Relaxed surfaces of Y5NiS4 (I4/m)

Miller indices refer to the conventional cell with roughly a = 8.8 Å, c = 5.5 Å. A slab's termination, or an adsorbate's site, needn't be the most stable one. Unless it was free, the lattice is the bulk crystal's, which may come from another functional.

A (001) slab (3 Ni, 12 S and 15 Y atoms), relaxed in RPBE:
30
Lattice="8.843 0 0 0 8.843 0 0 0 20.9456" pbc="T T F"
S 3.557 1.736 7.521
S 7.107 3.557 7.521
S 1.736 5.286 7.521
S 5.286 7.107 7.521
Ni 0 0 7.694
Y 6.215 0.888 7.79
Y 0.888 2.628 7.79
Y 7.955 6.215 7.79
Y 2.628 7.955 7.79
Y 4.422 4.422 7.873
Y 0 0 10.473
S 6.146 0.824 10.473
Y 3.561 1.861 10.473
S 0.824 2.697 10.473
Y 6.982 3.561 10.473
Ni 4.422 4.422 10.473
Y 1.861 5.282 10.473
S 8.019 6.146 10.473
Y 5.282 6.982 10.473
S 2.697 8.019 10.473
Y 4.422 4.422 13.072
Y 6.215 0.888 13.156
Y 0.888 2.628 13.156
Y 7.955 6.215 13.156
Y 2.628 7.955 13.156
Ni 0 0 13.251
S 3.557 1.736 13.425
S 7.107 3.557 13.425
S 1.736 5.286 13.425
S 5.286 7.107 13.425

A (001) slab with N added as an adsorbate (1 N, 3 Ni, 12 S and 15 Y atoms), relaxed in RPBE with the first 20 atoms held:
31
Lattice="8.843 0 0 0 8.843 0 0 0 20.9456" pbc="T T F"
S 3.557 1.736 6.271
S 7.107 3.557 6.271
S 1.736 5.286 6.271
S 5.286 7.107 6.271
Ni 0 0 6.444
Y 6.215 0.888 6.54
Y 0.888 2.628 6.54
Y 7.955 6.215 6.54
Y 2.628 7.955 6.54
Y 4.422 4.422 6.623
Y 0 0 9.223
S 6.146 0.824 9.223
Y 3.561 1.861 9.223
S 0.824 2.697 9.223
Y 6.982 3.561 9.223
Ni 4.422 4.422 9.223
Y 1.861 5.282 9.223
S 8.019 6.146 9.223
Y 5.282 6.982 9.223
S 2.697 8.019 9.223
Y 4.488 4.376 11.813
Y 6.189 0.902 11.874
Y 0.847 2.572 11.888
Ni 8.733 0.174 11.997
S 1.853 5.104 12.043
Y 8.11 6.198 12.037
Y 2.594 7.847 12.033
S 3.512 1.713 12.16
S 7.105 3.556 12.24
S 5.361 7.076 12.201
N 0.606 7.721 12.921
